Relaxed point defects in SrBi2B4O10 (P-1)

Each is one defect in a periodic cell, named by the atoms that it adds and removes. Nearby atoms may have rearranged, and its site needn't be the most stable one. Unless it was free, the lattice is the bulk crystal's, which may come from another functional.

Sr in place of one O atom (B24Bi12O59Sr7, charge -2), loosely relaxed in r2SCAN:
102
Lattice="-8.2115 6.7439 -0.0109 -2.2104 -5.0507 -9.1026 -1.8052 -8.4708 9.1426" pbc="T T T"
B -7.429 -0.467 -8.505
O -6.523 -0.969 -7.625
O -3.674 -5.437 -6.852
Bi -9.381 0.14 -6.071
B -4.427 -5.088 -5.718
O -4.439 -3.733 -5.502
Bi -6.162 -2.29 -5.452
O -8.764 -1.766 -5.43
O -7.065 0.781 -5.024
O -5.041 -6.005 -4.927
O -10.237 0.732 -4.012
O -7.084 -3.51 -3.787
Bi -2.563 -2.843 -3.788
Bi -9.538 -2.965 -3.714
O -8.462 3.241 -3.692
O -3.014 -8.163 -3.636
O -4.76 -1.625 -3.588
B -4.537 -0.285 -3.356
B -2.862 -6.831 -3.297
Bi -6.333 -5.367 -3.004
Bi -7.812 1.366 -2.912
O -11.461 -4.139 -2.36
O -5.314 0.262 -2.32
O -6.09 2.535 -2.317
O -3.641 -6.468 -2.199
O -8.462 -1.503 -2.167
O -1.704 -1.453 -2.177
O -4.714 -4.335 -2.096
O -6.867 -7.513 -1.778
B -10.689 -5.161 -1.696
O -9.284 -4.71 -1.744
B -5.214 1.608 -1.663
Sr -7.43 4.677 -1.574
B -3.73 -5.172 -1.485
O -2.407 -4.563 -1.501
Sr -6.012 -2.201 -1.527
Sr -4.535 -8.752 -1.402
O -5.687 -11.067 -0.886
O -7.114 -4.455 -0.891
B -8.895 -1.58 -0.896
B -2.151 -1.542 -0.912
O -8.396 2.359 -0.77
B -8.416 -4.735 -0.714
O -10.238 -1.871 -0.652
B -7.362 -7.988 -0.625
O -3.504 -1.743 -0.621
O -8.751 -8.206 -0.464
B -1.48 -4.646 -0.527
O -11.07 -5.427 -0.268
O -5.569 1.391 -0.214
O -4.11 -5.452 -0.026
O -1.237 -1.475 0.123
O -8.034 -1.47 0.17
O -6.487 -8.382 0.349
O -3.289 1.459 0.467
O -8.865 -5.029 0.577
B -10.65 -2.307 0.604
B -3.909 -2.124 0.666
O -3.676 -9.491 0.798
B -10.225 -5.321 0.811
O -1.885 -5.01 0.762
B -4.646 1.347 0.807
O -6.538 4.398 0.752
O -5.193 -2.437 0.881
B -3.256 -5.145 1.007
Sr -4.926 -11.609 1.383
Sr -6.37 -4.692 1.441
B -8.43 -1.669 1.605
B -1.576 -1.685 1.551
Sr -7.526 2.059 1.557
B -7.004 -8.732 1.696
O -9.796 -2.203 1.664
O -2.974 -2.15 1.656
O -10.688 -5.415 2.074
O -5.024 1.233 2.095
O -0.725 -2.629 2.239
O -7.355 -7.393 2.259
O -3.721 -4.902 2.251
O -7.554 -2.603 2.29
O -8.36 -0.339 2.26
O -6.152 -9.568 2.441
Bi -5.927 -1.413 3.038
Sr -3.877 -8.833 3.103
B -8.097 -6.905 3.294
B -9.137 0.073 3.375
O -7.965 -5.537 3.456
O -9.006 1.409 3.68
Bi -5.025 -6.248 3.846
Bi -9.49 -4.088 3.758
Bi -2.579 -3.526 3.81
O -4.992 -3.032 4.003
O -9.939 -0.803 4.037
O -7.058 -0.961 4.904
O -5.395 -8.112 5.089
O -8.011 -3.16 5.304
B -7.884 -1.806 5.584
O -3.369 -4.515 5.688
Bi -5.719 -4.2 5.75
Bi -2.876 -6.77 5.928
O -8.59 -1.417 6.719
O -5.657 -6.32 7.396
B -4.729 -6.427 8.389

Sr in place of one O atom (B24Bi12O59Sr7, charge +3, atomic moments summing to 0.6 μB), loosely relaxed in r2SCAN:
102
Lattice="-8.2115 6.7439 -0.0109 -2.2104 -5.0507 -9.1026 -1.8052 -8.4708 9.1426" pbc="T T T"
B -7.514 -0.413 -8.332
O -8.807 -0.66 -8.077
O -6.542 -0.651 -7.425
O -3.905 -5.416 -6.774
Bi -9.557 0.233 -5.991
B -4.671 -5.047 -5.672
Bi -6.436 -2.164 -5.42
O -4.489 -3.701 -5.33
O -8.729 -1.603 -5.237
O -5.542 -5.854 -5.008
O -6.604 0.844 -5.035
O -2.533 -5.772 -4.102
O -8.301 3.38 -4.12
O -7.19 -3.382 -3.706
O -3.151 -8.066 -3.625
Bi -3.173 -3.175 -3.604
Bi -9.591 -2.782 -3.573
O -4.649 -1.494 -3.561
B -3.149 -6.719 -3.338
B -4.453 -0.129 -3.348
Bi -7.685 1.59 -3.138
Bi -6.566 -5.278 -3.024
O -4.648 -4.124 -2.27
O -5.234 0.364 -2.289
O -6.03 2.64 -2.324
O -3.878 -6.384 -2.188
O -11.508 -4.115 -2.244
O -7.276 -8.037 -2.101
O -8.609 -1.356 -2.078
O -1.599 -1.426 -2.1
B -10.65 -5.129 -1.678
O -2.427 -4.516 -1.664
O -9.277 -4.601 -1.65
B -5.174 1.689 -1.629
B -3.783 -5.086 -1.526
Sr -6.142 -1.999 -1.477
Sr -4.602 -8.696 -1.399
Sr -7.322 4.67 -1.261
O -8.389 2.45 -0.958
B -2.089 -1.486 -0.852
O -5.654 -11.026 -0.802
B -7.616 -8.248 -0.811
O -7.082 -4.385 -0.785
B -9.019 -1.448 -0.788
B -1.452 -4.61 -0.709
B -8.374 -4.682 -0.632
O -3.455 -1.713 -0.645
O -10.359 -1.735 -0.51
O -8.966 -8.379 -0.449
O -11.065 -5.55 -0.3
O -5.57 1.501 -0.19
O -4.111 -5.255 -0.11
O -6.656 -8.389 0.161
O -8.122 -1.364 0.247
O -1.232 -1.403 0.227
O -8.855 -5.147 0.619
O -1.816 -5.06 0.562
B -3.906 -2.128 0.607
O -3.325 1.715 0.596
B -10.21 -5.524 0.745
O -5.207 -2.381 0.806
B -10.728 -2.211 0.75
O -3.776 -9.368 0.947
B -3.158 -5.221 0.902
B -4.688 1.532 0.863
Sr -4.897 -11.616 1.467
Sr -5.996 -4.715 1.497
Sr -7.611 2.019 1.522
B -6.975 -8.619 1.594
O -3.006 -2.265 1.625
B -1.669 -1.664 1.616
B -8.469 -1.643 1.678
O -9.821 -2.22 1.77
O -10.628 -5.721 2.026
O -5.118 1.457 2.147
O -6.862 -7.289 2.24
O -3.555 -5.273 2.187
O -6.122 -9.544 2.298
O -7.56 -2.616 2.282
O -0.788 -2.581 2.328
O -8.396 -0.351 2.406
Bi -4.498 -8.325 3.011
Bi -5.813 -1.505 2.962
Bi -9.118 -4.439 3.129
B -7.554 -6.897 3.371
B -9.239 0.184 3.393
O -7.355 -5.515 3.581
O -9.039 1.533 3.627
Bi -2.622 -3.768 3.658
O -5.125 -3.361 3.703
O -1.943 -7.283 4.102
O -5.422 -7.826 5.044
O -6.587 -1.018 5.101
Sr -10.312 -2.64 5.205
O -7.807 -3.108 5.344
Bi -5.903 -4.432 5.447
O -3.505 -4.779 5.499
B -7.551 -1.786 5.677
Bi -2.951 -6.626 6.194
O -8.49 -1.338 6.622
O -5.615 -6.223 7.457
B -4.739 -6.297 8.488

B in place of one O atom (B25Bi12O59Sr6, charge +3), loosely relaxed in r2SCAN:
102
Lattice="-8.2115 6.7439 -0.0109 -2.2104 -5.0507 -9.1026 -1.8052 -8.4708 9.1426" pbc="T T T"
B -7.483 -0.394 -8.362
O -8.787 -0.645 -8.163
O -6.556 -0.489 -7.371
O -3.912 -5.403 -6.791
Bi -9.569 0.191 -6.03
B -4.699 -4.993 -5.711
O -4.538 -3.649 -5.407
Bi -6.406 -2.209 -5.428
O -8.795 -1.641 -5.28
O -6.721 1.095 -5.059
O -5.595 -5.788 -5.038
O -8.936 3.149 -4.441
O -2.485 -5.981 -4.131
O -7.167 -3.375 -3.686
O -3.234 -8.213 -3.578
Bi -9.594 -2.825 -3.598
O -4.787 -1.489 -3.562
Bi -3.128 -3.013 -3.479
B -3.18 -6.847 -3.354
B -4.559 -0.129 -3.372
Bi -7.727 1.454 -3.172
Bi -6.528 -5.255 -2.939
O -5.445 0.409 -2.393
O -6.159 2.694 -2.41
O -3.944 -6.435 -2.247
O -11.5 -4.216 -2.202
O -4.694 -4.148 -2.228
O -1.687 -1.56 -2.183
O -8.636 -1.288 -2.159
O -7.092 -8.264 -2.081
O -2.457 -4.59 -1.725
B -5.317 1.737 -1.7
B -3.818 -5.141 -1.562
B -10.587 -5.072 -1.493
Sr -6.165 -2.042 -1.481
Sr -4.605 -8.836 -1.44
O -9.291 -4.406 -1.449
Sr -7.367 4.776 -1.396
O -8.438 2.49 -1.035
B -2.137 -1.541 -0.913
B -9.031 -1.405 -0.871
B -7.52 -8.326 -0.787
B -1.483 -4.615 -0.765
O -7.077 -4.4 -0.668
O -3.509 -1.774 -0.675
O -8.877 -8.501 -0.511
O -10.366 -1.655 -0.543
B -8.384 -4.558 -0.444
O -5.673 1.533 -0.261
O -11.049 -5.371 -0.065
O -4.12 -5.324 -0.133
O -8.079 -1.373 0.133
O -6.611 -8.279 0.242
O -1.291 -1.374 0.168
O -1.829 -5.049 0.519
O -3.404 1.675 0.458
B -3.935 -2.123 0.604
B -10.707 -2.139 0.725
B -4.761 1.529 0.77
B -3.164 -5.275 0.863
O -8.885 -4.884 0.852
O -5.24 -2.32 0.852
O -3.733 -9.348 0.957
B -10.227 -5.157 0.982
Sr -5.082 -11.572 1.375
Sr -7.631 2.106 1.447
B -8.395 -1.535 1.544
Sr -6.01 -4.756 1.561
O -3.035 -2.234 1.623
B -1.692 -1.65 1.584
B -6.988 -8.418 1.689
O -9.749 -2.115 1.705
O -5.142 1.439 2.068
O -3.54 -5.359 2.156
O -8.293 -0.257 2.231
O -6.919 -7.077 2.31
O -10.79 -5.225 2.276
O -0.8 -2.581 2.26
O -7.487 -2.498 2.274
O -6.151 -9.411 2.382
Bi -5.546 -1.427 3.027
Bi -4.321 -8.716 3.218
B -7.691 -6.578 3.362
B -8.981 0.034 3.413
B -11.097 -4.792 3.543
O -7.514 -5.21 3.602
Bi -2.618 -3.931 3.647
Bi -8.833 -3.342 3.72
O -9.017 1.375 3.72
O -5.028 -3.348 3.759
O -9.519 -0.956 4.199
O -5.404 -7.922 5.111
O -6.579 -0.869 5.169
O -3.467 -5.188 5.303
Bi -5.729 -4.609 5.458
O -7.617 -3.013 5.483
B -7.449 -1.656 5.85
Bi -2.704 -7.009 6.065
O -8.251 -1.329 6.932
O -5.744 -6.254 7.35
O -3.504 -6.2 8.096
B -4.811 -6.416 8.318

B in place of one O atom (B25Bi12O59Sr6, charge +2, atomic moments summing to 0.8 μB), loosely relaxed in r2SCAN:
102
Lattice="-8.2115 6.7439 -0.0109 -2.2104 -5.0507 -9.1026 -1.8052 -8.4708 9.1426" pbc="T T T"
B -7.549 -0.439 -8.447
O -6.608 -0.726 -7.496
O -3.886 -5.399 -6.81
Bi -9.529 0.243 -6.038
B -4.647 -4.988 -5.711
O -4.481 -3.64 -5.416
Bi -6.315 -2.197 -5.417
O -8.765 -1.612 -5.295
O -5.474 -5.811 -4.999
O -6.782 0.958 -5.046
O -2.37 -5.931 -4.057
O -8.49 3.331 -3.756
O -7.128 -3.394 -3.714
O -3.17 -8.17 -3.568
Bi -9.563 -2.833 -3.629
Bi -2.912 -3.089 -3.484
O -4.559 -1.53 -3.549
B -3.083 -6.816 -3.308
B -4.4 -0.177 -3.307
Bi -7.719 1.466 -3.051
Bi -6.458 -5.268 -2.992
O -11.469 -4.203 -2.289
O -4.592 -4.154 -2.292
O -5.211 0.294 -2.261
O -6.035 2.556 -2.296
O -3.827 -6.428 -2.174
O -7.134 -8.165 -2.113
O -1.814 -1.572 -2.132
O -8.591 -1.449 -2.086
B -10.588 -5.137 -1.6
O -9.225 -4.593 -1.643
O -2.406 -4.53 -1.637
B -5.172 1.626 -1.599
Sr -4.645 -8.838 -1.502
B -3.768 -5.113 -1.532
Sr -6.073 -2.066 -1.47
Sr -7.453 4.704 -1.532
O -8.377 2.395 -0.889
B -7.566 -8.319 -0.841
O -7.031 -4.397 -0.801
B -9.004 -1.57 -0.813
B -2.218 -1.575 -0.843
B -1.442 -4.635 -0.658
O -8.931 -8.449 -0.558
B -8.342 -4.628 -0.605
O -3.575 -1.778 -0.566
O -10.341 -1.841 -0.518
O -11.004 -5.364 -0.185
O -5.545 1.433 -0.156
O -4.133 -5.255 -0.11
O -6.653 -8.429 0.186
O -8.105 -1.511 0.224
O -1.321 -1.462 0.19
O -1.847 -5.074 0.602
O -3.287 1.681 0.598
O -8.814 -4.902 0.688
B -3.977 -2.17 0.708
B -2.621 -8.83 0.753
O -3.887 -9.132 0.946
B -10.177 -5.183 0.895
B -3.2 -5.223 0.906
O -5.273 -2.428 0.92
B -4.649 1.497 0.885
O -6.648 4.443 0.876
Sr -4.892 -11.487 1.53
Sr -7.542 2.159 1.505
B -7.088 -8.566 1.602
Sr -6.18 -4.724 1.555
B -1.69 -1.671 1.623
B -8.343 -1.585 1.645
O -3.044 -2.266 1.701
O -9.936 -1.927 1.838
O -7.166 -7.199 2.153
O -3.594 -5.302 2.197
O -10.686 -5.189 2.153
O -8.23 -0.244 2.235
O -5.064 1.434 2.173
O -0.797 -2.575 2.326
O -6.181 -9.391 2.415
O -7.618 -2.547 2.373
Bi -4.649 -7.958 3.004
Bi -5.785 -1.528 3.093
B -10.434 -1.895 3.263
B -9.034 0.183 3.27
B -7.694 -6.783 3.376
O -8.997 1.465 3.649
O -7.261 -5.515 3.724
Bi -9.294 -4.134 3.737
Bi -2.705 -3.858 3.707
O -5.083 -3.398 3.793
O -9.895 -0.744 3.891
O -5.362 -7.843 5.124
O -6.742 -1.031 5.086
O -3.475 -5.156 5.373
Bi -5.916 -4.599 5.479
O -7.779 -3.193 5.462
B -7.613 -1.843 5.756
Bi -2.787 -6.968 6.195
O -8.433 -1.4 6.798
O -5.613 -6.301 7.468
O -3.392 -6.204 8.221
B -4.707 -6.421 8.46

B in place of one O atom (B25Bi12O59Sr6, charge -2, atomic moments summing to 0.5 μB), loosely relaxed in r2SCAN:
102
Lattice="-8.2115 6.7439 -0.0109 -2.2104 -5.0507 -9.1026 -1.8052 -8.4708 9.1426" pbc="T T T"
B -7.568 -0.414 -8.496
O -6.642 -0.679 -7.533
O -3.762 -5.343 -6.73
Bi -9.454 0.217 -6.011
B -4.555 -4.925 -5.651
O -4.466 -3.564 -5.435
Bi -6.248 -2.165 -5.376
O -8.747 -1.674 -5.337
O -6.753 0.964 -4.99
O -5.319 -5.775 -4.918
O -2.203 -6.08 -4.016
O -7.04 -3.408 -3.708
Bi -9.537 -2.897 -3.68
O -8.453 3.327 -3.721
O -3.125 -8.259 -3.558
Bi -2.706 -2.719 -3.599
O -4.668 -1.379 -3.595
B -3.014 -6.904 -3.303
B -4.507 -0.026 -3.333
Bi -6.381 -5.312 -2.97
Bi -7.733 1.504 -3.008
O -11.466 -4.2 -2.326
O -3.839 -6.499 -2.244
O -8.519 -1.48 -2.192
O -5.226 0.36 -2.179
O -6.041 2.61 -2.244
O -7.128 -8.085 -2.128
O -4.713 -4.283 -2.094
O -1.661 -1.312 -2.055
O -9.245 -4.605 -1.656
B -10.614 -5.145 -1.639
O -2.4 -4.702 -1.598
Sr -7.431 4.706 -1.592
Sr -4.654 -8.884 -1.509
B -3.77 -5.203 -1.516
Sr -6 -2.117 -1.494
B -5.172 1.693 -1.539
B -7.57 -8.243 -0.874
B -8.944 -1.509 -0.909
O -5.594 -11.189 -0.841
O -7.074 -4.379 -0.773
B -2.107 -1.433 -0.791
O -8.409 2.411 -0.84
O -8.945 -8.39 -0.593
B -8.366 -4.672 -0.615
B -1.481 -4.657 -0.615
O -10.292 -1.738 -0.636
O -3.46 -1.705 -0.561
O -11.031 -5.403 -0.233
O -4.1 -5.47 -0.061
O -5.548 1.509 -0.098
O -8.044 -1.376 0.12
O -6.678 -8.331 0.171
O -1.234 -1.362 0.261
O -8.826 -5.07 0.643
B -10.703 -2.131 0.649
O -3.265 1.627 0.612
O -1.872 -4.964 0.695
B -3.881 -2.122 0.703
O -3.776 -9.187 0.841
B -10.182 -5.348 0.841
O -6.661 4.433 0.814
O -5.158 -2.466 0.871
B -4.624 1.505 0.924
B -3.216 -5.234 0.958
Sr -7.561 2.141 1.535
Sr -4.844 -11.429 1.555
B -7.119 -8.505 1.582
Sr -6.194 -4.731 1.593
O -9.758 -2.181 1.633
B -8.403 -1.607 1.567
O -2.987 -2.139 1.732
B -1.615 -1.601 1.678
O -10.674 -5.47 2.094
O -7.2 -7.166 2.169
O -3.645 -5.196 2.236
O -7.504 -2.512 2.226
O -8.365 -0.271 2.23
O -5.028 1.421 2.208
O -6.235 -9.366 2.334
O -0.75 -2.542 2.354
Bi -4.549 -8.132 3.022
Bi -5.821 -1.499 3.059
B -9.132 0.16 3.324
B -7.664 -6.762 3.426
Bi -9.654 -3.953 3.568
O -9.013 1.514 3.581
Bi -2.68 -3.845 3.732
O -7.198 -5.523 3.762
O -5.128 -3.359 3.789
B -3.556 -9.902 3.948
O -9.91 -0.667 4.053
O -6.864 -0.978 4.98
O -5.562 -7.638 5.082
O -3.457 -5.118 5.348
Bi -6.002 -4.622 5.421
O -7.76 -3.18 5.469
B -7.651 -1.831 5.695
Bi -2.727 -7.001 5.989
O -8.46 -1.397 6.76
O -5.623 -6.222 7.53
B -4.674 -6.391 8.483
